Relaxed point defects in Ag2CdSnSe3S (Cm)

Each is one defect in a periodic cell, named by the atoms that it adds and removes. Nearby atoms may have rearranged, and its site needn't be the most stable one. Unless it was free, the lattice is the bulk crystal's, which may come from another functional.

One Se vacancy (Ag12Cd6S6Se17Sn6), loosely relaxed in r2SCAN+rVV10:
47
Lattice="4.1094 8.3996 -6.1159 4.1803 8.3996 6.1154 8.2898 -8.3996 -0.0004" pbc="T T T"
S 8.17 4.094 -4.654
S 12.238 -0.109 -4.57
Cd 10.34 4.656 -3.552
Cd 6.101 8.32 -3.291
Cd 10.375 -4.016 -3.092
Sn 6.249 4.175 -3.136
Sn 10.409 0.567 -2.895
Se 10.362 -1.838 -1.659
Se 6.328 2.088 -1.67
Se 6.063 10.49 -1.694
Se 6.167 -2.173 -1.604
Se 2.053 2.103 -1.637
Se 6.201 6.22 -1.627
Se 14.528 6.206 -1.646
Se 10.341 6.391 -1.62
Se 10.335 10.513 -1.605
Ag 8.306 -2.015 -0.09
Ag 4.193 2.199 -0.112
Ag 4.047 5.996 -0.099
Ag 12.456 6.155 -0.064
Ag 8.153 10.335 -0.107
Ag 8.279 -6.626 -0.016
Ag 4.105 -2.252 0.039
Ag 8.239 6.544 -0.026
Ag 12.408 10.407 0.036
Ag 8.255 14.729 0.04
Ag 7.878 2.012 0.379
Ag 12.882 2.193 0.426
Se 8.427 -4.29 1.3
Se 4.259 0.008 1.402
Se 8.448 4.293 1.375
Se 4.276 8.24 1.392
Se 8.401 12.504 1.43
S 8.226 -0.097 1.548
S 4.094 4.118 1.524
Se 12.663 8.276 1.457
S 12.4 4.267 1.572
S 8.243 8.45 1.554
Cd 10.467 8.321 2.847
Cd 10.398 -0.007 2.936
Sn 2.111 4.174 2.949
Cd 6.249 4.26 2.916
Sn 6.255 0.074 2.998
Sn 10.432 4.173 3.009
Sn 6.28 8.426 3.001
Se 10.374 2.123 4.514
Se 6.232 6.377 4.521

One interstitial H atom (Ag12Cd6HS6Se18Sn6, charge +1), loosely relaxed in r2SCAN+rVV10:
49
Lattice="4.1094 8.3996 -6.1159 4.1803 8.3996 6.1154 8.2898 -8.3996 -0.0004" pbc="T T T"
H 4.016 7.306 -4.968
S 8.229 4.177 -4.575
S 12.367 0.148 -4.43
Cd 10.368 4.238 -3.168
Sn 6.286 4.231 -3.117
Sn 10.239 0.029 -3.014
Cd 6.394 8.39 -3.042
Se 6.259 -2.121 -1.654
Se 10.35 -2.036 -1.562
Se 2.133 2.048 -1.611
Se 10.36 2.095 -1.579
Se 6.211 2.159 -1.649
Se 14.398 6.245 -1.639
Se 10.361 6.387 -1.615
Se 10.311 10.498 -1.608
Se 6.187 10.596 -1.605
Se 6.277 6.237 -1.546
Ag 8.436 14.201 -0.715
Ag 8.29 -6.45 -0.125
Ag 8.253 -1.964 0.047
Ag 8.238 1.968 -0.005
Ag 12.418 2.214 0.034
Ag 4.189 2.339 0.007
Ag 4.152 6.156 -0.018
Ag 8.236 10.663 0.038
Ag 12.37 10.661 -0.036
Ag 12.359 6.161 0.064
Ag 8.344 6.525 0.077
Ag 4.357 -2.206 0.16
Se 8.44 4.226 1.345
Se 8.385 -4.254 1.356
Se 4.313 0.085 1.402
Se 4.278 8.379 1.402
Se 12.564 8.433 1.371
S 8.251 8.578 1.446
S 8.255 0.025 1.534
S 12.38 4.183 1.543
Se 8.389 12.836 1.49
S 4.105 4.253 1.574
Cd 10.406 0.022 2.925
Sn 2.094 4.202 2.942
Cd 6.3 4.217 2.909
Sn 6.321 8.44 2.928
Cd 10.354 8.411 2.883
Sn 6.313 0.045 3.001
Sn 10.407 4.209 2.974
Cd 14.472 4.205 2.983
Se 6.576 6.398 4.445
Se 10.355 2.164 4.496

One interstitial H atom (Ag12Cd6HS6Se18Sn6, charge -1), loosely relaxed in r2SCAN+rVV10:
49
Lattice="4.1094 8.3996 -6.1159 4.1803 8.3996 6.1154 8.2898 -8.3996 -0.0004" pbc="T T T"
S 12.387 0.02 -4.599
S 8.169 4.245 -4.59
Cd 10.356 4.246 -3.279
Sn 10.401 -0.013 -3.196
Sn 6.232 4.216 -3.109
Cd 6.15 8.395 -3.093
Sn 10.26 8.412 -3.086
Se 10.317 -2.1 -1.731
Se 10.317 2.092 -1.746
Se 6.282 -2.176 -1.583
Se 2.214 1.992 -1.64
Se 6.251 2.174 -1.584
Se 10.322 6.326 -1.626
Se 10.325 10.455 -1.582
Se 6.237 6.239 -1.536
Se 14.495 6.219 -1.526
Se 6.261 10.56 -1.537
Ag 8.43 -6.467 -0.102
Ag 12.392 2.319 -0.086
Ag 4.091 5.997 -0.052
Ag 8.413 14.918 -0.117
Ag 4.197 -2.168 0.011
Ag 8.354 -1.96 0.042
Ag 8.341 1.899 -0.002
Ag 4.174 2.292 0.035
Ag 12.354 6.138 0.026
Ag 12.377 10.661 0.034
Ag 8.308 6.41 0.101
Ag 8.307 10.403 0.149
H 10.45 -0.039 0.155
Se 11.735 -0.022 0.965
Se 8.473 -4.233 1.389
Se 4.172 0.039 1.441
Se 8.426 4.134 1.429
Se 12.563 8.399 1.37
Se 8.43 12.707 1.4
S 12.384 4.172 1.547
S 8.096 -0.012 1.591
S 4.146 4.198 1.64
S 8.382 8.391 1.566
Sn 6.106 8.411 2.696
Cd 6.257 12.479 2.938
Sn 2.148 4.198 3.028
Sn 10.433 4.181 3.005
Cd 10.432 8.397 2.981
Cd 10.19 -0.001 3.092
Cd 6.3 4.27 3.056
Se 6.384 6.438 4.478
Se 10.403 2.176 4.588

One interstitial H atom (Ag12Cd6HS6Se18Sn6, charge -3), loosely relaxed in r2SCAN+rVV10:
49
Lattice="4.1094 8.3996 -6.1159 4.1803 8.3996 6.1154 8.2898 -8.3996 -0.0004" pbc="T T T"
S 12.385 0.04 -4.612
S 8.14 4.203 -4.628
Cd 10.342 4.283 -3.338
Sn 10.4 0.014 -3.121
Sn 6.239 4.21 -3.106
Cd 6.133 8.387 -3.13
Sn 10.263 8.428 -3.036
Sn 6.201 12.576 -3.049
Se 10.342 -2.213 -1.729
Se 10.242 2.241 -1.697
Se 2.286 1.962 -1.588
Se 6.221 2.155 -1.617
Se 6.291 6.242 -1.562
Se 10.315 6.31 -1.613
Se 10.281 10.518 -1.583
Se 6.26 -2.085 -1.549
Se 14.49 6.293 -1.504
Se 6.355 10.443 -1.504
Ag 12.417 2.365 -0.262
Ag 8.466 -6.422 -0.083
Ag 4.134 5.997 -0.106
Ag 8.392 14.944 -0.118
Ag 4.183 -2.185 0.023
Ag 8.39 -1.883 -0.042
Ag 8.277 1.892 0.018
Ag 12.363 6.114 0.044
Ag 12.375 10.597 -0.022
H 10.463 -0.029 0.1
Ag 4.237 2.326 0.126
Ag 8.326 6.391 0.145
Ag 8.344 10.386 0.247
Se 11.717 0.005 0.885
Se 8.405 -4.161 1.325
Se 8.448 4.117 1.433
Se 12.535 8.382 1.392
Se 8.447 12.726 1.4
Se 4.201 0.027 1.452
S 12.436 4.099 1.515
S 8.082 -0.014 1.611
S 4.136 4.267 1.648
S 8.283 8.36 1.61
Sn 6.023 8.41 2.774
Cd 10.399 8.386 2.944
Cd 6.261 12.398 2.923
Cd 6.315 4.291 2.991
Cd 10.214 -0.014 3.051
Sn 10.481 4.169 3.062
Se 6.373 6.411 4.493
Se 10.427 2.068 4.619

One interstitial H atom (Ag12Cd6HS6Se18Sn6, charge -2, atomic moments summing to 0.7 μB), loosely relaxed in r2SCAN+rVV10:
49
Lattice="4.1094 8.3996 -6.1159 4.1803 8.3996 6.1154 8.2898 -8.3996 -0.0004" pbc="T T T"
S 12.388 0.019 -4.595
S 8.164 4.244 -4.6
Cd 10.356 4.249 -3.294
Sn 10.397 -0.011 -3.181
Sn 6.238 4.213 -3.104
Cd 6.146 8.389 -3.097
Sn 10.27 8.421 -3.068
Se 10.321 -2.125 -1.728
Se 10.306 2.117 -1.733
Se 6.28 -2.123 -1.564
Se 2.228 1.993 -1.634
Se 6.242 2.162 -1.595
Se 10.316 6.32 -1.623
Se 10.312 10.482 -1.58
Se 6.249 6.241 -1.542
Se 14.494 6.26 -1.518
Se 6.287 10.506 -1.523
Ag 8.432 -6.471 -0.105
Ag 12.404 2.317 -0.122
Ag 4.102 6.003 -0.067
Ag 8.401 14.928 -0.124
Ag 4.202 -2.158 0.015
Ag 8.359 -1.951 0.029
Ag 8.325 1.906 -0.002
Ag 12.36 6.137 0.023
Ag 12.38 10.652 0.023
H 10.456 -0.034 0.14
Ag 4.189 2.293 0.054
Ag 8.308 6.41 0.113
Ag 8.309 10.398 0.176
Se 11.732 -0.02 0.956
Se 8.444 -4.226 1.361
Se 8.429 4.135 1.416
Se 12.55 8.398 1.381
Se 8.445 12.715 1.392
Se 4.184 0.04 1.452
S 12.411 4.157 1.527
S 8.095 -0.008 1.592
S 4.143 4.212 1.63
S 8.352 8.385 1.581
Sn 6.08 8.409 2.719
Cd 6.26 12.468 2.919
Sn 2.13 4.189 3.046
Sn 10.451 4.178 3.033
Cd 6.307 4.277 3.018
Cd 10.42 8.394 2.977
Cd 10.184 -0.004 3.086
Se 6.382 6.426 4.481
Se 10.402 2.116 4.606

One interstitial H atom (Ag12Cd6HS6Se18Sn6, atomic moments summing to 0.7 μB), loosely relaxed in r2SCAN+rVV10:
49
Lattice="4.1094 8.3996 -6.1159 4.1803 8.3996 6.1154 8.2898 -8.3996 -0.0004" pbc="T T T"
H 12.422 1.106 -4.952
S 4.288 8.201 -4.557
S 8.169 4.223 -4.545
Sn 6.206 4.218 -3.106
Cd 10.237 4.172 -3.053
Cd 6.402 8.392 -3.055
Sn 10.3 0.008 -3.023
Se 6.221 -2.161 -1.62
Se 2.321 2.014 -1.613
Se 6.169 2.147 -1.63
Se 14.372 6.23 -1.592
Se 10.375 6.348 -1.564
Se 10.342 10.463 -1.605
Se 10.248 -2.145 -1.504
Se 6.206 6.228 -1.54
Se 6.287 10.554 -1.54
Se 10.232 2.126 -1.434
Ag 8.376 -5.797 -0.601
Ag 8.282 14.885 -0.281
Ag 12.415 2.233 -0.086
Ag 4.19 -2.255 0.025
Ag 4.066 6.239 -0.013
Ag 8.304 6.435 0.027
Ag 8.187 -2.147 0.134
Ag 8.126 1.901 0.101
Ag 12.371 6.076 0.141
Ag 8.339 10.495 0.127
Ag 12.323 10.62 0.115
Ag 4.276 2.267 0.198
Se 4.353 -0.029 1.429
Se 8.393 4.192 1.389
Se 4.232 8.446 1.422
Se 12.445 8.363 1.394
Se 8.402 12.77 1.403
Se 8.326 -4.365 1.547
S 8.198 8.424 1.491
S 8.243 -0.085 1.554
S 12.392 4.092 1.605
S 4.079 4.294 1.573
Cd 6.245 4.19 2.937
Cd 10.314 8.387 2.917
Sn 6.327 -0.015 3.046
Cd 10.383 -0.018 2.961
Sn 2.133 4.173 3.024
Sn 10.384 4.191 2.978
Sn 6.263 8.393 2.957
Cd 6.261 12.599 2.977
Se 10.254 2.148 4.526
Se 6.355 6.351 4.468

One interstitial Zn atom (Ag12Cd6S6Se18Sn6Zn), loosely relaxed in r2SCAN+rVV10:
49
Lattice="4.1094 8.3996 -6.1159 4.1803 8.3996 6.1154 8.2898 -8.3996 -0.0004" pbc="T T T"
S 8.165 4.312 -4.613
S 4.115 8.338 -4.586
Sn 6.214 4.214 -3.154
Cd 10.312 4.152 -3.219
Cd 6.343 -0.036 -3.061
Sn 10.44 0.01 -3.147
Sn 14.343 4.066 -2.953
Cd 6.138 8.366 -3.05
Se 10.142 -2.036 -1.681
Se 10.418 6.345 -1.71
Se 10.543 2.049 -1.619
Se 6.214 2.198 -1.599
Se 14.417 6.248 -1.557
Se 6.15 -2.208 -1.529
Se 2.303 2.217 -1.514
Se 6.205 6.192 -1.523
Se 10.369 10.425 -1.547
Se 6.168 10.467 -1.387
Ag 3.954 5.664 -0.267
Ag 8.394 1.971 -0.174
Ag 8.474 14.91 -0.218
Ag 8.449 -6.612 -0.14
Ag 8.374 6.327 -0.029
Ag 12.474 10.739 0.002
Ag 4.054 -2.001 0.108
Ag 4.246 2.695 0.125
Ag 8.326 10.406 0.142
Ag 8.19 -2.066 0.158
Ag 12.271 6.245 0.177
Ag 12.439 1.944 0.374
Se 11.832 -0.45 1.223
Se 8.417 -4.351 1.39
S 7.946 0.064 1.411
Se 4.088 0.267 1.418
Se 8.471 4.115 1.399
S 8.659 8.316 1.415
Se 12.618 8.513 1.415
Se 8.405 12.731 1.352
S 12.378 4.149 1.504
S 4.102 4.366 1.99
Sn 6.407 8.979 2.415
Cd 9.941 0.096 2.924
Cd 14.531 4.222 2.941
Sn 6.097 0.047 2.97
Sn 10.456 4.189 3.004
Zn 4.221 6.578 3.075
Cd 6.528 4.208 3.161
Se 6.392 6.662 4.203
Se 10.442 2.135 4.531

One interstitial Zn atom (Ag12Cd6S6Se18Sn6Zn, charge -2), loosely relaxed in r2SCAN+rVV10:
49
Lattice="4.1094 8.3996 -6.1159 4.1803 8.3996 6.1154 8.2898 -8.3996 -0.0004" pbc="T T T"
S 8.197 4.066 -4.575
S 12.15 0.017 -4.3
Cd 6.19 8.367 -3.36
Cd 10.411 3.932 -3.25
Sn 6.198 4.134 -3.166
Cd 10.316 -4.153 -2.773
Sn 10.116 0.131 -2.7
Se 10.186 6.388 -2.026
Se 10.183 10.409 -1.931
Se 6.238 6.225 -1.719
Se 14.414 6.227 -1.681
Se 6.116 10.515 -1.743
Se 6.104 -2.105 -1.635
Se 6.144 2.079 -1.649
Se 1.61 2.069 -1.402
Se 10.725 -2.061 -1.29
Se 10.73 2.375 -1.235
Ag 8.349 -1.877 -0.346
Ag 8.368 2.033 -0.299
Ag 3.872 2.308 -0.263
Ag 12.188 5.939 -0.295
Zn 10.51 8.358 -0.348
Ag 12.226 10.728 -0.227
Ag 3.93 -2.462 -0.121
Ag 8.075 10.575 -0.061
Ag 8.204 6.127 -0.02
Ag 4.552 6.146 0.332
Ag 7.837 14.909 0.312
Ag 7.876 -6.441 0.371
Ag 12.839 2.215 0.438
Se 12.503 8.328 1.011
S 8.664 8.376 0.985
Se 4.169 -0.039 1.092
Se 8.391 -4.036 1.32
S 8.336 0.058 1.309
Se 8.36 4.096 1.498
Se 8.245 12.569 1.542
S 4.147 4.025 1.559
Se 4.469 8.362 1.646
S 12.477 4.39 1.661
Sn 6.254 0.032 2.529
Cd 10.489 8.38 2.768
Cd 10.436 0.002 2.855
Sn 2.114 4.191 2.899
Sn 10.452 4.227 2.986
Cd 6.22 4.495 3.01
Sn 6.637 8.397 3.271
Se 10.32 2.159 4.467
Se 5.858 6.287 4.802

One interstitial Zn atom (Ag12Cd6S6Se18Sn6Zn, charge -1, atomic moments summing to 0.7 μB), relaxed in r2SCAN+rVV10:
49
Lattice="4.1094 8.3996 -6.1159 4.1803 8.3996 6.1154 8.2898 -8.3996 -0.0004" pbc="T T T"
S 8.097 4.352 -4.656
S 4.182 8.371 -4.548
Cd 10.311 4.168 -3.373
Sn 10.481 0.035 -3.163
Sn 6.19 4.198 -3.141
Cd 6.417 -0.062 -2.997
Cd 6.14 8.342 -2.922
Sn 14.195 4.02 -2.811
Se 10.398 6.327 -1.762
Se 10.147 -2.024 -1.714
Se 10.588 2.106 -1.676
Se 2.388 2.151 -1.62
Se 6.235 2.189 -1.577
Se 10.441 10.422 -1.561
Se 6.144 -2.21 -1.487
Se 6.182 6.13 -1.464
Se 14.461 6.411 -1.478
Se 6.23 10.288 -1.191
Ag 8.553 -6.666 -0.207
Ag 8.472 1.986 -0.2
Ag 3.909 5.628 -0.2
Ag 8.536 14.981 -0.209
Ag 8.373 6.361 -0.017
Ag 12.548 10.746 0.009
Ag 3.934 -1.951 0.054
Ag 4.237 2.72 0.145
Ag 12.264 6.265 0.135
Ag 8.266 -2.029 0.18
Ag 8.458 10.446 0.176
Ag 12.423 1.891 0.432
Se 8.36 -4.374 1.239
Se 11.677 -0.461 1.234
S 7.871 0.111 1.386
Se 4.009 0.275 1.438
Se 8.504 4.124 1.395
S 8.752 8.321 1.444
Se 12.635 8.527 1.426
Se 8.398 12.775 1.355
S 12.367 4.163 1.482
S 4.061 4.31 2.05
Sn 6.451 8.907 2.323
Cd 14.51 4.209 2.93
Sn 6.038 0.053 2.96
Cd 9.82 0.108 2.978
Sn 10.47 4.212 3.018
Zn 4.114 6.543 3.039
Cd 6.48 4.185 3.073
Se 6.362 6.651 4.106
Se 10.495 2.146 4.514

One interstitial Zn atom (Ag12Cd6S6Se18Sn6Zn, charge +1, atomic moments summing to 0.7 μB), relaxed in r2SCAN+rVV10:
49
Lattice="4.1094 8.3996 -6.1159 4.1803 8.3996 6.1154 8.2898 -8.3996 -0.0004" pbc="T T T"
S 8.164 4.268 -4.622
S 4.083 8.329 -4.57
Sn 6.21 4.223 -3.172
Cd 10.283 4.165 -3.21
Sn 10.412 -0.005 -3.126
Cd 6.195 8.363 -3.147
Sn 14.298 4.058 -3.048
Se 6.213 2.186 -1.652
Se 10.445 6.321 -1.673
Se 14.387 6.283 -1.696
Se 6.109 -2.129 -1.618
Se 10.221 -2.006 -1.578
Se 10.39 2.047 -1.626
Se 6.222 6.223 -1.584
Se 10.331 10.377 -1.534
Se 6.163 10.469 -1.492
Se 2.152 2.286 -1.409
Ag 4.049 5.845 -0.19
Ag 8.291 1.971 -0.082
Ag 8.356 6.388 -0.085
Ag 8.287 14.854 -0.115
Ag 8.293 -6.59 -0.045
Ag 8.129 -2.041 0.046
Ag 4.276 2.63 0.043
Ag 12.441 10.72 -0.034
Ag 12.35 2.144 0.101
Ag 8.249 10.415 0.098
Ag 4.175 -2.03 0.191
Ag 12.316 6.214 0.175
Se 8.339 -4.298 1.346
S 8.088 0.015 1.436
Se 4.206 0.264 1.401
Se 8.471 4.177 1.354
Se 4.163 8.174 1.436
S 8.448 8.349 1.413
Se 12.627 8.49 1.379
Se 8.362 12.675 1.386
S 12.409 4.156 1.54
S 4.078 4.357 1.895
Cd 10.185 0.188 2.793
Cd 10.476 8.412 2.918
Sn 6.479 8.703 2.919
Sn 6.206 0.002 2.978
Sn 10.445 4.229 2.981
Cd 14.531 4.264 2.985
Cd 6.512 4.069 3.072
Zn 4.203 6.392 3.167
Se 6.338 6.404 4.421
Se 10.406 2.177 4.497

One interstitial Cu atom (Ag12Cd6CuS6Se18Sn6, charge -1), loosely relaxed in r2SCAN+rVV10:
49
Lattice="4.1094 8.3996 -6.1159 4.1803 8.3996 6.1154 8.2898 -8.3996 -0.0004" pbc="T T T"
S 8.229 4.204 -4.621
S 12.345 0.001 -4.486
Sn 6.278 4.19 -3.168
Cd 10.38 4.193 -3.216
Cd 6.351 8.348 -3.188
Sn 10.386 0.004 -2.997
Se 2.096 2.063 -1.68
Se 6.21 6.221 -1.652
Se 6.215 10.437 -1.654
Se 10.442 10.446 -1.668
Se 10.445 -2.097 -1.563
Se 6.139 -2.043 -1.647
Se 10.345 2.099 -1.558
Se 6.256 2.185 -1.633
Se 10.336 6.363 -1.649
Se 14.535 6.572 -1.607
Ag 8.238 -2.086 -0.171
Ag 8.31 10.271 -0.155
Ag 4.147 2.206 -0.072
Ag 12.47 2.414 -0.062
Ag 12.42 6.262 -0.079
Cu 15.109 8.406 -0.134
Ag 8.361 -6.282 -0.033
Ag 4.096 -2.259 -0.045
Ag 8.266 6.452 -0.012
Ag 12.475 10.621 0.004
Ag 8.348 14.675 0.024
Ag 8.263 2.007 0.063
Ag 4.211 6.114 0.09
Se 4.351 8.471 1.232
Se 4.326 -0.011 1.339
Se 8.416 -4.172 1.407
S 8.201 -0.079 1.38
Se 8.47 4.247 1.361
Se 8.457 12.482 1.361
S 4.135 4.113 1.502
S 12.463 4.33 1.47
S 8.233 8.418 1.506
Se 12.581 8.42 1.495
Cd 10.408 0 2.604
Cd 6.296 4.19 2.828
Sn 6.33 -0.007 2.933
Sn 6.26 8.406 2.93
Cd 10.345 8.45 2.935
Cd 6.263 12.63 2.865
Sn 10.495 4.158 3.058
Sn 2.19 4.251 3.078
Se 6.235 6.346 4.431
Se 10.403 1.826 4.509

One interstitial Cu atom (Ag12Cd6CuS6Se18Sn6, atomic moments summing to 0.7 μB), relaxed in r2SCAN+rVV10:
49
Lattice="4.1094 8.3996 -6.1159 4.1803 8.3996 6.1154 8.2898 -8.3996 -0.0004" pbc="T T T"
S 12.375 -0.012 -4.554
S 8.18 4.201 -4.552
Cd 10.35 4.167 -3.202
Sn 10.417 0.006 -3.111
Sn 6.206 4.199 -3.124
Cd 6.199 8.365 -3.119
Se 14.421 6.242 -1.665
Se 10.455 6.317 -1.656
Se 6.15 -2.122 -1.63
Se 10.333 -2.021 -1.591
Se 6.219 2.139 -1.626
Se 10.351 2.055 -1.608
Se 6.188 6.221 -1.564
Se 10.367 10.431 -1.641
Se 6.179 10.529 -1.567
Se 2.047 2.193 -1.518
Ag 8.347 6.396 -0.11
Ag 8.245 -6.506 -0.014
Ag 8.22 -2.025 -0.03
Ag 8.272 1.98 -0.005
Ag 12.377 2.242 0.022
Ag 4.154 2.278 -0.028
Ag 4.093 6.158 0.034
Ag 8.29 10.399 -0.034
Ag 12.388 10.691 -0.014
Ag 8.252 14.835 0.026
Ag 4.161 -2.212 0.092
Ag 12.355 6.187 0.146
Se 8.393 -4.246 1.363
Se 4.208 0.048 1.41
Se 8.421 4.209 1.371
S 8.454 8.377 1.365
Se 12.641 8.456 1.375
Se 8.379 12.605 1.399
S 8.132 -0.022 1.454
Se 4.205 8.364 1.481
S 4.09 4.189 1.582
S 12.386 4.175 1.568
Cd 10.195 0.132 2.878
Cd 6.276 4.168 2.929
Cd 10.462 8.414 2.888
Sn 6.227 -0.02 2.974
Sn 2.085 4.129 2.966
Sn 10.4 4.227 2.98
Cd 14.54 4.24 2.974
Sn 6.499 8.534 2.955
Cu 4.139 6.968 3.5
Se 10.362 2.193 4.513
Se 6.268 6.304 4.499

One interstitial Cu atom (Ag32Cd16CuS16Se48Sn16, charge +1), relaxed in r2SCAN+rVV10:
129
Lattice="-16.5795 0 0.0009 0 -16.7993 0 -8.2189 -8.3996 12.2317" pbc="T T T"
Ag -16.55 -14.901 0.006
Ag -12.401 -14.491 0.028
Ag -8.378 -10.367 0.034
Ag -8.385 -6.449 0.048
Ag -12.532 -6.207 0.015
Ag -4.266 -6.184 0.015
Ag -0.117 -1.998 0.037
Ag -8.316 -14.878 0.082
Ag -0.099 -10.389 0.05
Ag -12.458 -2.236 0.146
Ag -4.386 -2.156 0.256
Se -12.288 -16.747 1.413
Se -3.992 -16.671 1.395
Se -16.413 -12.628 1.387
Se -8.132 -12.595 1.411
Se -12.287 -8.431 1.395
Se -4.008 -8.398 1.404
Se -16.43 -4.234 1.361
Se -8.162 -4.192 1.406
S -8.315 -16.863 1.557
S -16.604 -16.826 1.562
S -12.435 -12.563 1.591
S -4.162 -12.554 1.586
S -16.606 -8.41 1.561
S -8.322 -8.406 1.574
S -12.473 -4.246 1.568
S -4.195 -4.229 1.572
Cd -1.983 -12.582 2.948
Cd -14.436 -8.377 2.943
Cd -2.002 -4.18 2.922
Sn -18.574 -16.78 2.997
Cd -14.444 -16.778 2.966
Sn -10.273 -16.811 2.999
Cd -6.157 -16.78 2.953
Sn -14.42 -12.591 2.991
Cd -10.275 -12.578 2.979
Sn -6.135 -12.584 3.006
Sn -18.577 -8.387 2.983
Sn -10.294 -8.402 2.993
Cd -6.158 -8.391 2.957
Sn -14.445 -4.19 2.988
Cd -10.31 -4.2 2.968
Sn -6.17 -4.2 3.008
Se -14.524 -18.945 4.501
Se -6.211 -18.943 4.51
Se -18.684 -18.835 4.49
Se -10.37 -18.844 4.529
Se -10.339 -14.757 4.509
Se -18.618 -14.736 4.513
Se -14.54 -14.625 4.518
Se -6.237 -14.627 4.522
Se -14.516 -10.54 4.496
Se -6.211 -10.537 4.529
Se -18.663 -10.427 4.502
Se -10.369 -10.425 4.543
Se -10.39 -6.365 4.52
Se -18.612 -6.331 4.487
Se -14.549 -6.228 4.504
Se -6.253 -6.247 4.537
Ag -8.306 -19.1 6.129
Ag -16.647 -19.032 6.102
Ag -12.491 -18.775 6.123
Ag -4.185 -18.747 6.15
Ag -12.469 -14.95 6.057
Ag -4.163 -14.883 6.074
Ag -16.622 -10.687 6.089
Ag -8.313 -10.668 6.12
Ag -12.493 -10.405 6.14
Ag -12.516 -6.43 6.115
Ag -4.147 -6.394 6.056
Ag -16.616 -14.534 6.186
Ag -8.321 -14.547 6.17
Ag -4.168 -10.367 6.151
Ag -16.628 -6.176 6.187
Ag -8.37 -6.2 6.15
Se -20.53 -20.986 7.515
Se -12.249 -21.004 7.516
Se -16.402 -16.798 7.505
Se -8.106 -16.815 7.488
Se -12.293 -12.664 7.463
Se -20.53 -12.62 7.483
Se -16.365 -8.436 7.498
Se -8.05 -8.457 7.635
S -12.452 -8.402 7.635
S -20.6 -8.347 7.607
S -16.566 -20.97 7.66
S -8.27 -21.036 7.686
S -20.712 -16.781 7.679
S -12.437 -16.82 7.68
S -16.581 -12.568 7.703
S -8.306 -12.584 7.718
Cd -10.258 -16.795 9.038
Cd -6.081 -12.613 9.038
Sn -18.522 -20.973 9.105
Cd -14.412 -20.98 9.063
Sn -10.248 -20.957 9.102
Cd -6.098 -20.926 9.066
Cd -18.548 -16.766 9.069
Sn -14.408 -16.808 9.106
Sn -6.11 -16.78 9.09
Sn -10.331 -12.673 9.077
Sn -18.557 -12.591 9.116
Cd -14.41 -12.623 9.068
Cd -18.479 -8.365 9.076
Sn -14.393 -8.403 9.118
Sn -22.494 -8.262 9.092
Cd -10.415 -8.23 9.091
Cu -8.347 -9.964 9.596
Se -14.49 -23.148 10.617
Se -18.545 -23.016 10.635
Se -18.616 -18.93 10.622
Se -10.327 -18.926 10.625
Se -22.794 -18.799 10.639
Se -14.492 -18.84 10.638
Se -14.516 -14.764 10.627
Se -22.781 -14.735 10.616
Se -10.37 -14.667 10.641
Se -18.63 -14.623 10.645
Se -10.437 -10.575 10.588
Se -18.69 -10.528 10.621
Se -14.422 -10.459 10.633
Se -22.705 -10.381 10.57
Se -22.682 -23.08 10.654
Se -10.285 -22.966 10.687
Ag -12.459 -22.829 12.197
Ag -20.73 -19.082 12.199
Ag -12.436 -19.041 12.225
Ag -8.307 -14.905 12.211
Ag -16.593 -10.393 12.165

One interstitial F atom (Ag12Cd6FS6Se18Sn6, charge +1, atomic moments summing to 1.5 μB), relaxed in r2SCAN+rVV10:
49
Lattice="4.1094 8.3996 -6.1159 4.1803 8.3996 6.1154 8.2898 -8.3996 -0.0004" pbc="T T T"
S 4.842 8.357 -5.517
S 8.159 4.252 -4.58
Cd 6.129 8.39 -3.333
F 11.891 0.21 -3.239
Sn 6.18 4.233 -3.16
Cd 10.232 4.178 -3.086
Sn 10.004 0.064 -2.669
Se 2.291 2.127 -1.757
Se 6.241 -2.103 -1.66
Se 6.184 2.154 -1.686
Se 14.452 6.186 -1.655
Se 6.101 6.298 -1.684
Se 6.153 10.483 -1.67
Se 10.384 6.344 -1.542
Se 10.373 10.443 -1.544
Se 10.211 -2.118 -1.417
Se 10.105 2.192 -1.324
Ag 8.41 -6.324 -0.325
Ag 8.382 14.651 -0.322
Ag 12.388 2.247 -0.061
Ag 8.187 6.46 -0.122
Ag 4.245 -2.186 0.03
Ag 4.112 6.202 0.029
Ag 8.199 10.473 -0.043
Ag 4.232 2.219 0.07
Ag 12.457 6.198 0.065
Ag 12.44 10.671 0.053
Ag 8.109 -2.109 0.21
Ag 7.983 1.995 0.245
Se 8.257 -4.394 1.449
Se 4.368 0.013 1.448
Se 8.318 4.304 1.408
Se 4.237 8.44 1.394
S 8.221 8.44 1.397
Se 12.619 8.435 1.448
Se 8.33 12.685 1.366
S 4.022 4.216 1.525
S 12.316 4.189 1.51
S 8.243 -0.05 1.59
Cd 10.315 8.411 2.839
Sn 10.335 -4.272 2.949
Cd 6.148 4.111 2.929
Cd 14.435 4.338 2.888
Sn 6.301 8.434 2.887
Cd 10.399 0 2.968
Sn 10.35 4.239 2.954
Sn 6.306 -0.015 3.06
Se 6.458 6.348 4.363
Se 10.356 2.196 4.486
